Relaxed structures from a DFT study of an adlayer of atomic N on Co/Si-terminated CoSi2(110)

They can include metastable forms and reference structures, such as a clean host or a free molecule. Learned potentials proposed many of the starting structures, and made any amorphous part.

A slab (Co30N6Si60), relaxed in rev-vdW-DF2 with the first 54 atoms held:
96
Lattice="11.3475 0 0 -3.7825 10.6985 0 0 0 22.5" pbc="T T F"
Co 0 0 6
Si 6.935 0.446 6
Si 9.456 1.337 6
Co 5.043 1.783 6
Si 0.63 2.229 6
Si 3.152 3.12 6
Co -1.261 3.566 6
Si 5.674 4.012 6
Si 8.195 4.904 6
Co 3.783 5.349 6
Si -0.63 5.795 6
Si 1.891 6.687 6
Co -2.522 7.132 6
Si 4.413 7.578 6
Si 6.935 8.47 6
Co 2.522 8.915 6
Si -1.891 9.361 6
Si 0.63 10.253 6
Si 1.261 0.446 7.891
Co 8.195 0.892 7.891
Si 3.783 1.337 7.891
Si 6.304 2.229 7.891
Co 1.891 2.675 7.891
Si 8.826 3.12 7.891
Si 0 4.012 7.891
Co 6.935 4.458 7.891
Si 2.522 4.904 7.891
Si 5.043 5.795 7.891
Co 0.63 6.241 7.891
Si 7.565 6.687 7.891
Si -1.261 7.578 7.891
Co 5.674 8.024 7.891
Si 1.261 8.47 7.891
Si 3.782 9.361 7.891
Co -0.63 9.807 7.891
Si 6.304 10.253 7.891
Co 0 0 9.783
Si 6.935 0.446 9.783
Si 9.456 1.337 9.783
Co 5.043 1.783 9.783
Si 0.63 2.229 9.783
Si 3.152 3.12 9.783
Co -1.261 3.566 9.783
Si 5.674 4.012 9.783
Si 8.195 4.904 9.783
Co 3.783 5.349 9.783
Si -0.63 5.795 9.783
Si 1.891 6.687 9.783
Co -2.522 7.132 9.783
Si 4.413 7.578 9.783
Si 6.935 8.47 9.783
Co 2.522 8.915 9.783
Si -1.891 9.361 9.783
Si 0.63 10.253 9.783
Si 6.332 2.298 11.61
Si 8.815 3.185 11.649
Si 0.056 3.97 11.632
Si 5.051 5.823 11.648
Co 0.638 6.192 11.611
Co 5.695 8.061 11.622
Si 3.783 9.347 11.648
Si 6.242 10.254 11.561
Si 1.119 0.388 11.706
Co 8.178 0.948 11.696
Si 3.902 1.345 11.7
Co 6.951 4.519 11.668
Si 2.549 4.867 11.685
Si 7.561 6.721 11.696
Si -1.27 7.596 11.671
Si 1.278 8.438 11.697
Co 1.923 2.576 11.769
Co -0.681 9.857 11.771
Si 9.384 1.639 13.526
Co 5.297 1.718 13.505
Si 0.41 2.05 13.526
Co -1.195 3.695 13.505
Co 3.829 5.336 13.48
Si 4.457 7.533 13.537
Si -2.272 9.331 13.547
Si 3.447 3.099 13.556
Si 5.669 4.012 13.613
Si -0.37 6.132 13.598
Si 1.979 6.67 13.576
Co 8.829 7.086 13.552
Co 2.595 8.843 13.551
Si 0.759 10.134 13.573
Co 7.137 10.562 13.578
Si 8.005 4.802 13.71
Si 6.833 8.234 13.691
Si 7.626 0 13.783
N 1.943 2.51 13.972
N -0.801 9.915 14.085
N 5.968 0.097 14.343
N -1.778 5.356 14.266
N 9.094 0.353 14.646
N 6.87 4.187 14.792

A slab (Co30N9Si60), relaxed in rev-vdW-DF2 with the first 54 atoms held:
99
Lattice="11.3475 0 0 -3.7825 10.6985 0 0 0 22.5" pbc="T T F"
Co 0 0 6
Si 6.935 0.446 6
Si 9.456 1.337 6
Co 5.043 1.783 6
Si 0.63 2.229 6
Si 3.152 3.12 6
Co -1.261 3.566 6
Si 5.674 4.012 6
Si 8.195 4.904 6
Co 3.783 5.349 6
Si -0.63 5.795 6
Si 1.891 6.687 6
Co -2.522 7.132 6
Si 4.413 7.578 6
Si 6.935 8.47 6
Co 2.522 8.915 6
Si -1.891 9.361 6
Si 0.63 10.253 6
Si 1.261 0.446 7.891
Co 8.195 0.892 7.891
Si 3.783 1.337 7.891
Si 6.304 2.229 7.891
Co 1.891 2.675 7.891
Si 8.826 3.12 7.891
Si 0 4.012 7.891
Co 6.935 4.458 7.891
Si 2.522 4.904 7.891
Si 5.043 5.795 7.891
Co 0.63 6.241 7.891
Si 7.565 6.687 7.891
Si -1.261 7.578 7.891
Co 5.674 8.024 7.891
Si 1.261 8.47 7.891
Si 3.782 9.361 7.891
Co -0.63 9.807 7.891
Si 6.304 10.253 7.891
Co 0 0 9.783
Si 6.935 0.446 9.783
Si 9.456 1.337 9.783
Co 5.043 1.783 9.783
Si 0.63 2.229 9.783
Si 3.152 3.12 9.783
Co -1.261 3.566 9.783
Si 5.674 4.012 9.783
Si 8.195 4.904 9.783
Co 3.783 5.349 9.783
Si -0.63 5.795 9.783
Si 1.891 6.687 9.783
Co -2.522 7.132 9.783
Si 4.413 7.578 9.783
Si 6.935 8.47 9.783
Co 2.522 8.915 9.783
Si -1.891 9.361 9.783
Si 0.63 10.253 9.783
Co 1.922 2.65 11.619
Si 8.828 3.066 11.628
Si 0.063 3.967 11.626
Co 5.657 8 11.621
Co -0.621 9.807 11.615
Si 6.271 10.232 11.608
Si 1.231 0.457 11.654
Co 8.171 0.868 11.657
Si 3.759 1.318 11.705
Si 6.302 2.256 11.719
Si 2.496 4.908 11.674
Si 5.083 5.782 11.661
Co 0.579 6.221 11.696
Si 7.579 6.722 11.695
Si -1.272 7.61 11.682
Si 1.255 8.464 11.675
Si 3.79 9.356 11.68
Co 7.01 4.473 11.763
Co -1.409 4.131 13.313
Co 11.184 0.056 13.456
Co 3.843 5.328 13.487
Si 2.083 6.765 13.503
Co -2.545 7.275 13.544
Si 4.393 7.599 13.52
Si 6.913 8.528 13.495
Co 2.55 8.998 13.515
Si -2.117 9.464 13.487
Si 7.108 0.628 13.638
Co 4.969 1.758 13.582
Si 2.722 3.114 13.635
Si 0.278 10.152 13.645
Si 5.873 4.076 13.691
Si -0.341 6.23 13.86
Si 7.97 5.184 13.973
Si 9.205 2.114 14.056
N 4.329 3.485 14.078
Si 0.209 2.91 14.219
N 1.806 10.697 14.17
N 10.72 1.448 14.535
N -1.839 5.722 14.531
N -0.998 9.878 14.691
N 7.872 1.496 14.828
N 0.975 6.694 14.783
N 1.678 3.181 14.914
N 6.723 4.73 14.975

A slab (Co30N9Si60), relaxed in rev-vdW-DF2 with the first 54 atoms held:
99
Lattice="11.3475 0 0 -3.7825 10.6985 0 0 0 22.5" pbc="T T F"
Co 0 0 6
Si 6.935 0.446 6
Si 9.456 1.337 6
Co 5.043 1.783 6
Si 0.63 2.229 6
Si 3.152 3.12 6
Co -1.261 3.566 6
Si 5.674 4.012 6
Si 8.195 4.904 6
Co 3.783 5.349 6
Si -0.63 5.795 6
Si 1.891 6.687 6
Co -2.522 7.132 6
Si 4.413 7.578 6
Si 6.935 8.47 6
Co 2.522 8.915 6
Si -1.891 9.361 6
Si 0.63 10.253 6
Si 1.261 0.446 7.891
Co 8.195 0.892 7.891
Si 3.783 1.337 7.891
Si 6.304 2.229 7.891
Co 1.891 2.675 7.891
Si 8.826 3.12 7.891
Si 0 4.012 7.891
Co 6.935 4.458 7.891
Si 2.522 4.904 7.891
Si 5.043 5.795 7.891
Co 0.63 6.241 7.891
Si 7.565 6.687 7.891
Si -1.261 7.578 7.891
Co 5.674 8.024 7.891
Si 1.261 8.47 7.891
Si 3.782 9.361 7.891
Co -0.63 9.807 7.891
Si 6.304 10.253 7.891
Co 0 0 9.783
Si 6.935 0.446 9.783
Si 9.456 1.337 9.783
Co 5.043 1.783 9.783
Si 0.63 2.229 9.783
Si 3.152 3.12 9.783
Co -1.261 3.566 9.783
Si 5.674 4.012 9.783
Si 8.195 4.904 9.783
Co 3.783 5.349 9.783
Si -0.63 5.795 9.783
Si 1.891 6.687 9.783
Co -2.522 7.132 9.783
Si 4.413 7.578 9.783
Si 6.935 8.47 9.783
Co 2.522 8.915 9.783
Si -1.891 9.361 9.783
Si 0.63 10.253 9.783
Si 1.29 0.397 11.643
Co 1.93 2.628 11.596
Si 8.809 3.118 11.605
Si 0.062 3.959 11.6
Si 2.468 4.883 11.647
Si 7.515 6.681 11.579
Si -1.19 7.631 11.555
Co -0.585 9.802 11.637
Co 8.204 0.898 11.675
Si 3.777 1.32 11.711
Si 6.31 2.25 11.715
Co 6.953 4.462 11.723
Si 5.042 5.796 11.668
Co 0.572 6.189 11.727
Co 5.648 8.043 11.712
Si 1.26 8.423 11.667
Si 3.775 9.398 11.667
Si 6.339 10.262 11.68
Co -1.407 4.326 13.318
Co -2.39 6.949 13.327
Co 3.736 5.298 13.464
Si 4.184 7.518 13.483
Si 7.227 8.378 13.496
Co 2.476 8.994 13.483
Co -3.69 10.629 13.482
Co 5 1.796 13.588
Si 2.72 3.066 13.633
Si 1.936 6.74 13.568
Si -1.89 9.157 13.603
Si 7.147 0.673 13.651
Si 5.849 4.211 13.685
Si 0.276 10.307 13.666
Si 9.238 2.112 13.865
N 4.332 3.503 14.043
N 5.655 8.12 13.969
Si -0.43 6.197 14.053
N 5.646 0.008 14.16
N 10.806 1.487 14.228
Si 8.093 5.136 14.2
Si 0.156 3.052 14.263
N 7.984 1.522 14.802
N -0.903 9.878 14.771
N 1.67 3.23 14.898
N 0.917 6.668 14.918
N 6.738 4.682 15.021

A slab (Co30N9Si60), relaxed in rev-vdW-DF2 with the first 54 atoms held:
99
Lattice="11.3475 0 0 -3.7825 10.6985 0 0 0 22.5" pbc="T T F"
Co 0 0 6
Si 6.935 0.446 6
Si 9.456 1.337 6
Co 5.043 1.783 6
Si 0.63 2.229 6
Si 3.152 3.12 6
Co -1.261 3.566 6
Si 5.674 4.012 6
Si 8.195 4.904 6
Co 3.783 5.349 6
Si -0.63 5.795 6
Si 1.891 6.687 6
Co -2.522 7.132 6
Si 4.413 7.578 6
Si 6.935 8.47 6
Co 2.522 8.915 6
Si -1.891 9.361 6
Si 0.63 10.253 6
Si 1.261 0.446 7.891
Co 8.195 0.892 7.891
Si 3.783 1.337 7.891
Si 6.304 2.229 7.891
Co 1.891 2.675 7.891
Si 8.826 3.12 7.891
Si 0 4.012 7.891
Co 6.935 4.458 7.891
Si 2.522 4.904 7.891
Si 5.043 5.795 7.891
Co 0.63 6.241 7.891
Si 7.565 6.687 7.891
Si -1.261 7.578 7.891
Co 5.674 8.024 7.891
Si 1.261 8.47 7.891
Si 3.782 9.361 7.891
Co -0.63 9.807 7.891
Si 6.304 10.253 7.891
Co 0 0 9.783
Si 6.935 0.446 9.783
Si 9.456 1.337 9.783
Co 5.043 1.783 9.783
Si 0.63 2.229 9.783
Si 3.152 3.12 9.783
Co -1.261 3.566 9.783
Si 5.674 4.012 9.783
Si 8.195 4.904 9.783
Co 3.783 5.349 9.783
Si -0.63 5.795 9.783
Si 1.891 6.687 9.783
Co -2.522 7.132 9.783
Si 4.413 7.578 9.783
Si 6.935 8.47 9.783
Co 2.522 8.915 9.783
Si -1.891 9.361 9.783
Si 0.63 10.253 9.783
Co 8.2 0.886 11.616
Co 1.897 2.653 11.636
Si 2.487 4.889 11.644
Co 0.632 6.266 11.633
Co 5.685 7.982 11.643
Si 3.826 9.349 11.614
Si 1.247 0.429 11.676
Si 3.785 1.328 11.722
Si 6.297 2.252 11.673
Si 8.844 3.117 11.677
Si 0.017 4.025 11.668
Co 6.943 4.453 11.669
Si 5.04 5.765 11.675
Si 7.572 6.683 11.731
Si -1.254 7.59 11.719
Si 1.282 8.488 11.681
Co -0.62 9.813 11.67
Si 6.28 10.24 11.657
Si 0.463 2.15 13.506
Co -1.267 3.635 13.509
Co 3.736 5.223 13.486
Si 2.031 6.788 13.507
Si 4.306 7.434 13.512
Co 2.621 9.014 13.478
Co 7.488 10.621 13.51
Si 7.234 0.855 13.592
Si 9.521 1.395 13.594
Co 5.093 1.777 13.632
Si 5.813 4.053 13.647
Si 8.053 4.871 13.648
Co -2.5 7.142 13.615
Si 2.793 2.869 13.689
Si -0.252 5.937 13.68
Si 6.493 8.481 13.697
Si -1.767 9.471 13.652
Si 0.537 10.209 13.652
N 5.88 0.02 14.221
N 4.295 3.482 14.197
N -1.78 5.425 14.213
N 8.09 8.816 14.194
N 0.958 6.371 14.747
N 1.56 2.493 14.75
N 6.927 4.477 14.816
N 5.279 8.033 14.767
N -0.6 9.794 14.8

A slab (Co30N9Si60), relaxed in rev-vdW-DF2 with the first 54 atoms held:
99
Lattice="11.3475 0 0 -3.7825 10.6985 0 0 0 22.5" pbc="T T F"
Co 0 0 6
Si 6.935 0.446 6
Si 9.456 1.337 6
Co 5.043 1.783 6
Si 0.63 2.229 6
Si 3.152 3.12 6
Co -1.261 3.566 6
Si 5.674 4.012 6
Si 8.195 4.904 6
Co 3.783 5.349 6
Si -0.63 5.795 6
Si 1.891 6.687 6
Co -2.522 7.132 6
Si 4.413 7.578 6
Si 6.935 8.47 6
Co 2.522 8.915 6
Si -1.891 9.361 6
Si 0.63 10.253 6
Si 1.261 0.446 7.891
Co 8.195 0.892 7.891
Si 3.783 1.337 7.891
Si 6.304 2.229 7.891
Co 1.891 2.675 7.891
Si 8.826 3.12 7.891
Si 0 4.012 7.891
Co 6.935 4.458 7.891
Si 2.522 4.904 7.891
Si 5.043 5.795 7.891
Co 0.63 6.241 7.891
Si 7.565 6.687 7.891
Si -1.261 7.578 7.891
Co 5.674 8.024 7.891
Si 1.261 8.47 7.891
Si 3.782 9.361 7.891
Co -0.63 9.807 7.891
Si 6.304 10.253 7.891
Co 0 0 9.783
Si 6.935 0.446 9.783
Si 9.456 1.337 9.783
Co 5.043 1.783 9.783
Si 0.63 2.229 9.783
Si 3.152 3.12 9.783
Co -1.261 3.566 9.783
Si 5.674 4.012 9.783
Si 8.195 4.904 9.783
Co 3.783 5.349 9.783
Si -0.63 5.795 9.783
Si 1.891 6.687 9.783
Co -2.522 7.132 9.783
Si 4.413 7.578 9.783
Si 6.935 8.47 9.783
Co 2.522 8.915 9.783
Si -1.891 9.361 9.783
Si 0.63 10.253 9.783
Si 1.294 0.417 11.628
Co 8.181 0.892 11.606
Co 1.929 2.625 11.649
Si 0.07 3.968 11.553
Si 2.459 4.906 11.559
Co -0.597 9.784 11.645
Si 6.312 10.291 11.649
Si 3.81 1.285 11.662
Si 6.344 2.281 11.68
Si 8.825 3.127 11.68
Co 6.933 4.512 11.692
Si 4.948 5.752 11.717
Si 7.56 6.727 11.673
Si -1.285 7.608 11.699
Co 5.628 7.99 11.72
Si 1.27 8.438 11.701
Si 3.789 9.379 11.661
Co 0.564 6.212 11.779
Co -1.297 4.169 13.315
Co 0.031 0.171 13.475
Co 5.125 1.738 13.524
Si 3.28 2.928 13.469
Co 3.412 5.237 13.529
Co 8.753 7.259 13.542
Si 4.149 7.423 13.5
Si 7.074 8.706 13.46
Co 2.545 9.041 13.505
Si 5.482 4.031 13.558
Si -1.954 9.456 13.587
Si 7.361 0.662 13.677
Si 1.833 6.885 13.746
Si 0.418 10.239 13.669
Si 0.75 3.171 13.814
Si 7.831 4.972 13.807
Si -0.504 6.263 13.941
N 5.638 8.024 13.953
N 5.795 0.059 14.176
Si 9.685 2.164 14.208
N 9.29 5.655 14.439
N 0.004 1.735 14.468
N 2.224 3.863 14.474
N -0.835 9.961 14.749
N 8.463 1.21 14.793
N 6.561 4.489 14.778
N 0.681 6.811 14.976

A slab (Co30N12Si60), relaxed in rev-vdW-DF2 with the first 54 atoms held:
102
Lattice="11.3475 0 0 -3.7825 10.6985 0 0 0 22.5" pbc="T T F"
Co 0 0 6
Si 6.935 0.446 6
Si 9.456 1.337 6
Co 5.043 1.783 6
Si 0.63 2.229 6
Si 3.152 3.12 6
Co -1.261 3.566 6
Si 5.674 4.012 6
Si 8.195 4.904 6
Co 3.783 5.349 6
Si -0.63 5.795 6
Si 1.891 6.687 6
Co -2.522 7.132 6
Si 4.413 7.578 6
Si 6.935 8.47 6
Co 2.522 8.915 6
Si -1.891 9.361 6
Si 0.63 10.253 6
Si 1.261 0.446 7.891
Co 8.195 0.892 7.891
Si 3.783 1.337 7.891
Si 6.304 2.229 7.891
Co 1.891 2.675 7.891
Si 8.826 3.12 7.891
Si 0 4.012 7.891
Co 6.935 4.458 7.891
Si 2.522 4.904 7.891
Si 5.043 5.795 7.891
Co 0.63 6.241 7.891
Si 7.565 6.687 7.891
Si -1.261 7.578 7.891
Co 5.674 8.024 7.891
Si 1.261 8.47 7.891
Si 3.782 9.361 7.891
Co -0.63 9.807 7.891
Si 6.304 10.253 7.891
Co 0 0 9.783
Si 6.935 0.446 9.783
Si 9.456 1.337 9.783
Co 5.043 1.783 9.783
Si 0.63 2.229 9.783
Si 3.152 3.12 9.783
Co -1.261 3.566 9.783
Si 5.674 4.012 9.783
Si 8.195 4.904 9.783
Co 3.783 5.349 9.783
Si -0.63 5.795 9.783
Si 1.891 6.687 9.783
Co -2.522 7.132 9.783
Si 4.413 7.578 9.783
Si 6.935 8.47 9.783
Co 2.522 8.915 9.783
Si -1.891 9.361 9.783
Si 0.63 10.253 9.783
Si -1.093 7.767 11.435
Si 6.416 2.224 11.492
Si 0.027 4.046 11.512
Si 2.455 4.89 11.544
Si 7.343 6.67 11.464
Si 1.239 0.357 11.644
Si 8.866 3.103 11.591
Si 1.274 8.424 11.552
Co 8.235 0.9 11.724
Si 3.889 1.508 11.694
Co 1.83 2.679 11.739
Si 4.926 5.785 11.714
Si 6.3 10.211 11.675
Co 0.578 6.239 11.758
Si 3.604 9.431 11.824
Co 5.533 8.065 11.852
Co -0.551 9.97 11.903
Co 6.933 4.442 11.977
Co -2.239 6.533 12.797
Co -0.843 2.962 13.253
Co 1.52 9.486 13.416
Co 5.558 2.495 13.458
Co 7.639 10.338 13.542
Si 3.256 3.09 13.556
Co 3.026 5.362 13.645
Si -1.75 8.568 13.647
Si 6.924 0.428 13.747
Si 1.105 1.725 13.673
Si 7.253 7.539 13.693
Si 9.38 0.921 13.775
Si -0.343 5.093 13.753
Si 4.727 7.416 13.79
Si 8.723 4.085 13.911
N 1.122 5.964 13.926
Si 3.681 0.498 14.046
N 7.047 3.773 14.069
Si 5.828 4.97 14.065
Si 1.847 7.527 14.097
N -0.363 9.498 14.055
N 5.335 0.708 14.357
N -0.396 1.302 14.391
N 4.387 4.118 14.37
N -1.866 5.546 14.467
N 8.115 8.814 14.483
N 2.597 1.742 14.594
N 6.087 6.584 14.615
N 3.356 7.058 14.68
N 8.193 0.451 14.841

A slab (Co30N12Si60), relaxed in rev-vdW-DF2 with the first 54 atoms held:
102
Lattice="11.3475 0 0 -3.7825 10.6985 0 0 0 22.5" pbc="T T F"
Co 0 0 6
Si 6.935 0.446 6
Si 9.456 1.337 6
Co 5.043 1.783 6
Si 0.63 2.229 6
Si 3.152 3.12 6
Co -1.261 3.566 6
Si 5.674 4.012 6
Si 8.195 4.904 6
Co 3.783 5.349 6
Si -0.63 5.795 6
Si 1.891 6.687 6
Co -2.522 7.132 6
Si 4.413 7.578 6
Si 6.935 8.47 6
Co 2.522 8.915 6
Si -1.891 9.361 6
Si 0.63 10.253 6
Si 1.261 0.446 7.891
Co 8.195 0.892 7.891
Si 3.783 1.337 7.891
Si 6.304 2.229 7.891
Co 1.891 2.675 7.891
Si 8.826 3.12 7.891
Si 0 4.012 7.891
Co 6.935 4.458 7.891
Si 2.522 4.904 7.891
Si 5.043 5.795 7.891
Co 0.63 6.241 7.891
Si 7.565 6.687 7.891
Si -1.261 7.578 7.891
Co 5.674 8.024 7.891
Si 1.261 8.47 7.891
Si 3.782 9.361 7.891
Co -0.63 9.807 7.891
Si 6.304 10.253 7.891
Co 0 0 9.783
Si 6.935 0.446 9.783
Si 9.456 1.337 9.783
Co 5.043 1.783 9.783
Si 0.63 2.229 9.783
Si 3.152 3.12 9.783
Co -1.261 3.566 9.783
Si 5.674 4.012 9.783
Si 8.195 4.904 9.783
Co 3.783 5.349 9.783
Si -0.63 5.795 9.783
Si 1.891 6.687 9.783
Co -2.522 7.132 9.783
Si 4.413 7.578 9.783
Si 6.935 8.47 9.783
Co 2.522 8.915 9.783
Si -1.891 9.361 9.783
Si 0.63 10.253 9.783
Si 6.421 2.228 11.457
Si 7.431 6.655 11.494
Si -1.156 7.687 11.513
Si 8.814 3.192 11.577
Si 0.005 3.99 11.553
Si 2.478 4.847 11.559
Si 1.231 8.408 11.607
Si 3.84 9.475 11.649
Si 6.262 10.209 11.584
Si 1.218 0.411 11.659
Si 3.848 1.444 11.656
Co 1.831 2.658 11.737
Si 4.91 5.806 11.687
Co 5.604 8.021 11.691
Co 8.292 1.004 11.822
Co 0.597 6.182 11.815
Co -0.572 9.93 11.902
Co 6.87 4.479 11.96
Co -2.323 6.67 13.063
Co 10.269 2.883 13.281
Co 11.055 0.165 13.436
Co 5.72 2.367 13.469
Si 3.507 3.08 13.474
N 3.385 9.421 13.458
Co 3.306 5.259 13.636
Si 7.111 7.836 13.58
Co 1.423 9.322 13.628
Si 4.507 7.879 13.7
Si -1.879 8.742 13.657
Si 1.137 1.883 13.816
Si -0.505 4.988 13.787
Si 8.46 4.123 13.91
Si 3.751 0.548 14.041
N 6.705 4.024 14.014
N 1.02 5.702 14
Si 1.669 7.263 14.047
Si 7.118 0.399 14.087
Si 5.519 5.319 14.06
N -0.445 9.58 14.078
N 7.918 9.268 14.176
N 5.417 0.606 14.365
N 3.29 6.939 14.44
N 9.341 5.489 14.523
N 5.926 6.968 14.533
Si 9.446 1.369 14.581
N 2.708 1.807 14.588
N -0.226 1.708 14.874
N 8.168 0.713 15.376

A slab (Co30N12Si60), relaxed in rev-vdW-DF2 with the first 54 atoms held:
102
Lattice="11.3475 0 0 -3.7825 10.6985 0 0 0 22.5" pbc="T T F"
Co 0 0 6
Si 6.935 0.446 6
Si 9.456 1.337 6
Co 5.043 1.783 6
Si 0.63 2.229 6
Si 3.152 3.12 6
Co -1.261 3.566 6
Si 5.674 4.012 6
Si 8.195 4.904 6
Co 3.783 5.349 6
Si -0.63 5.795 6
Si 1.891 6.687 6
Co -2.522 7.132 6
Si 4.413 7.578 6
Si 6.935 8.47 6
Co 2.522 8.915 6
Si -1.891 9.361 6
Si 0.63 10.253 6
Si 1.261 0.446 7.891
Co 8.195 0.892 7.891
Si 3.783 1.337 7.891
Si 6.304 2.229 7.891
Co 1.891 2.675 7.891
Si 8.826 3.12 7.891
Si 0 4.012 7.891
Co 6.935 4.458 7.891
Si 2.522 4.904 7.891
Si 5.043 5.795 7.891
Co 0.63 6.241 7.891
Si 7.565 6.687 7.891
Si -1.261 7.578 7.891
Co 5.674 8.024 7.891
Si 1.261 8.47 7.891
Si 3.782 9.361 7.891
Co -0.63 9.807 7.891
Si 6.304 10.253 7.891
Co 0 0 9.783
Si 6.935 0.446 9.783
Si 9.456 1.337 9.783
Co 5.043 1.783 9.783
Si 0.63 2.229 9.783
Si 3.152 3.12 9.783
Co -1.261 3.566 9.783
Si 5.674 4.012 9.783
Si 8.195 4.904 9.783
Co 3.783 5.349 9.783
Si -0.63 5.795 9.783
Si 1.891 6.687 9.783
Co -2.522 7.132 9.783
Si 4.413 7.578 9.783
Si 6.935 8.47 9.783
Co 2.522 8.915 9.783
Si -1.891 9.361 9.783
Si 0.63 10.253 9.783
Si 7.35 6.651 11.441
Si 6.399 2.213 11.466
Si 8.73 3.232 11.534
Si 2.47 4.858 11.547
Si -1.108 7.722 11.467
Si 1.253 0.388 11.65
Si 0.029 3.975 11.563
Si 1.243 8.412 11.598
Si 3.856 9.492 11.628
Si 3.877 1.436 11.661
Co 1.887 2.671 11.662
Si 4.87 5.829 11.693
Co 5.604 8.048 11.721
Si 6.313 10.242 11.718
Co 8.31 1.026 11.83
Co 0.592 6.18 11.798
Co 6.798 4.484 11.918
Co -0.558 9.933 11.908
Co -2.319 6.591 12.871
Co 10.127 2.965 13.198
N 3.293 9.359 13.385
Co 5.676 2.335 13.472
Si 3.489 3.071 13.469
Si 1.155 1.903 13.618
Co 3.244 5.246 13.64
Si 7.093 7.675 13.605
Si -1.848 8.622 13.643
Co 1.36 9.277 13.629
Co -3.713 10.532 13.565
Si 4.475 7.838 13.705
Si -0.571 5.019 13.768
Si 8.395 4.19 13.862
Si 9.386 1.026 13.999
N 6.655 3.992 13.994
N 0.975 5.688 14.008
Si 7.026 0.308 14.063
Si 3.688 0.503 14.054
Si 5.438 5.245 14.054
Si 1.637 7.242 14.085
N -0.473 9.522 14.125
N 5.356 0.591 14.395
N -0.331 1.529 14.375
N 7.978 8.942 14.384
N 2.648 1.795 14.544
N 9.275 5.55 14.501
N 3.257 6.918 14.477
N 5.881 6.863 14.539
N 8.268 0.591 15.149

A slab (Co30N13Si60), relaxed in rev-vdW-DF2 with the first 54 atoms held:
103
Lattice="11.3475 0 0 -3.7825 10.6985 0 0 0 22.5" pbc="T T F"
Co 0 0 6
Si 6.935 0.446 6
Si 9.456 1.337 6
Co 5.043 1.783 6
Si 0.63 2.229 6
Si 3.152 3.12 6
Co -1.261 3.566 6
Si 5.674 4.012 6
Si 8.195 4.904 6
Co 3.783 5.349 6
Si -0.63 5.795 6
Si 1.891 6.687 6
Co -2.522 7.132 6
Si 4.413 7.578 6
Si 6.935 8.47 6
Co 2.522 8.915 6
Si -1.891 9.361 6
Si 0.63 10.253 6
Si 1.261 0.446 7.891
Co 8.195 0.892 7.891
Si 3.783 1.337 7.891
Si 6.304 2.229 7.891
Co 1.891 2.675 7.891
Si 8.826 3.12 7.891
Si 0 4.012 7.891
Co 6.935 4.458 7.891
Si 2.522 4.904 7.891
Si 5.043 5.795 7.891
Co 0.63 6.241 7.891
Si 7.565 6.687 7.891
Si -1.261 7.578 7.891
Co 5.674 8.024 7.891
Si 1.261 8.47 7.891
Si 3.782 9.361 7.891
Co -0.63 9.807 7.891
Si 6.304 10.253 7.891
Co 0 0 9.783
Si 6.935 0.446 9.783
Si 9.456 1.337 9.783
Co 5.043 1.783 9.783
Si 0.63 2.229 9.783
Si 3.152 3.12 9.783
Co -1.261 3.566 9.783
Si 5.674 4.012 9.783
Si 8.195 4.904 9.783
Co 3.783 5.349 9.783
Si -0.63 5.795 9.783
Si 1.891 6.687 9.783
Co -2.522 7.132 9.783
Si 4.413 7.578 9.783
Si 6.935 8.47 9.783
Co 2.522 8.915 9.783
Si -1.891 9.361 9.783
Si 0.63 10.253 9.783
Si 6.371 2.217 11.498
Si 8.755 3.097 11.54
Si 2.473 4.886 11.511
Si 1.189 8.3 11.54
Si 5.064 5.925 11.577
Si 7.593 6.671 11.597
Si -1.236 7.564 11.584
Si 1.253 0.439 11.674
Co 8.153 0.878 11.663
Si 3.876 1.445 11.678
Co 1.95 2.701 11.691
Si -0.097 3.745 11.67
Si 6.334 10.421 11.746
Co 5.652 8.146 11.822
Si 3.616 9.41 11.801
Co 6.844 4.479 11.936
Co -0.565 9.87 11.883
Co 0.54 6.024 11.979
Co 10.024 2.118 13.09
Co -2.182 6.465 13.284
Co 1.593 9.462 13.309
Co 5.482 2.574 13.437
Si 3.26 3.077 13.546
Co -3.714 10.545 13.611
Co 2.786 5.311 13.659
Si 7.283 7.712 13.74
Si 7.331 0.408 13.851
Si 1.078 1.776 13.877
Si -1.625 8.564 13.855
N 6.894 3.88 13.973
Si -0.249 4.656 14.044
Si 5.784 5.22 13.994
Si 1.731 7.453 13.975
Si 4.65 8.073 14.012
N -0.267 9.617 14.001
Si 3.935 0.591 14.053
Si 8.568 3.459 14.145
N 0.957 5.905 14.084
N 4.314 4.333 14.181
N 5.65 0.664 14.255
N 0.087 3.034 14.439
N 3.301 7.082 14.428
N 9.454 4.938 14.452
N -3.15 8.989 14.521
N 2.731 1.718 14.61
N 5.983 6.869 14.59
N 8.517 1.67 14.652
N 4.564 9.791 14.663
Si 9.634 0.289 14.867
